Relaxed structures from a DFT study of the aqueous cleavage of the Si-N bond of Si(OH)3-N(SiH3)2 (a cluster model of silicon nitride) by acid hydrolysis with H3O⁺; 3 further explicit waters

They can include metastable forms and fragments. Learned potentials proposed many of the starting structures.

The reactants' complex (18 H, 1 N, 7 O and 3 Si atoms, charge +1, singlet), relaxed in B3LYP-D4 in a continuum of water:
29
pbc="F F F"
O -0.169 0.18 -1.425
Si 0.473 -0.56 -0.135
O -0.656 -1.116 0.936
O 1.313 0.565 0.729
N 1.454 -1.823 -0.748
Si 1.456 -2.203 -2.459
Si 2.464 -2.778 0.315
O -2.524 1.554 -1.299
O -1.958 2.638 1.031
O -2.02 0.614 2.574
O 0.521 3.19 0.835
H -1.023 0.675 -1.379
H -1.17 -1.906 0.706
H 1.691 0.323 1.589
H 1.994 -1.089 -3.274
H 2.342 -3.385 -2.615
H 0.099 -2.55 -2.944
H 2.032 -4.197 0.333
H 3.882 -2.727 -0.118
H 2.344 -2.211 1.68
H -2.663 2.18 -2.029
H -3.309 0.981 -1.296
H -0.964 2.912 0.937
H -1.987 1.845 1.696
H -2.236 2.266 0.136
H -1.516 -0.068 2.068
H -1.528 0.745 3.4
H 0.909 2.287 0.743
H 0.748 3.658 0.015

The products' complex (18 H, 1 N, 7 O and 3 Si atoms, charge +1, singlet), relaxed in B3LYP-D4 in a continuum of water:
29
pbc="F F F"
O -0.773 1.615 0.718
Si -1.271 1.832 -0.815
O -1.824 3.346 -1.094
O 0.12 1.527 -1.657
N 1.552 -0.336 -0.108
Si 2.176 0.67 1.292
Si 2.725 -1.398 -1.014
O -1.88 -1.703 -1.578
O -2.496 0.874 -1.272
O -0.552 -1.898 0.813
O -2.019 -0.155 2.346
H -1.281 1.03 1.332
H -1.293 4.101 -0.8
H 0.127 1.602 -2.623
H 2.231 2.066 0.831
H 1.282 0.442 2.438
H 3.532 0.14 1.558
H 3.819 -0.515 -1.464
H 1.966 -1.98 -2.137
H 3.184 -2.413 -0.049
H 1.084 0.312 -0.788
H -1.236 -1.825 -2.293
H -2.295 -0.095 -1.414
H -1.833 -0.07 3.295
H -1.38 -1.884 -0.747
H -1.092 -1.371 1.45
H 0.764 -0.948 0.252
H -2.985 -0.226 2.277
H -0.354 -2.74 1.251

An intermediate (18 H, 1 N, 7 O and 3 Si atoms, charge +1, singlet), relaxed in B3LYP-D4 in a continuum of water:
29
pbc="F F F"
O 1.778 -0.245 -0.237
Si 0.363 0.614 -0.203
O -1.064 -0.164 -0.442
O 0.362 2.262 -0.08
N 0.53 0.811 -2.155
Si 2.216 1.222 -2.691
Si -0.187 -0.59 -3.067
O -2.349 -1.324 1.688
O 0.294 0.454 1.677
O 0.204 -2.042 2.578
O -1.981 1.218 2.669
H 2.222 -0.449 0.599
H -1.55 -0.585 0.307
H 0.415 2.649 0.806
H 2.876 2.059 -1.675
H 2.069 1.969 -3.96
H 2.922 -0.051 -2.929
H 0.207 -1.842 -2.4
H -1.642 -0.401 -3.184
H 0.43 -0.536 -4.415
H -1.589 -1.798 2.09
H -0.06 1.627 -2.374
H -3.049 -1.982 1.561
H -0.533 0.847 2.118
H 0.357 -0.48 2.037
H 0.447 -2.19 3.507
H 0.708 -2.701 2.072
H -2.018 1.311 3.633
H -2.377 0.338 2.471
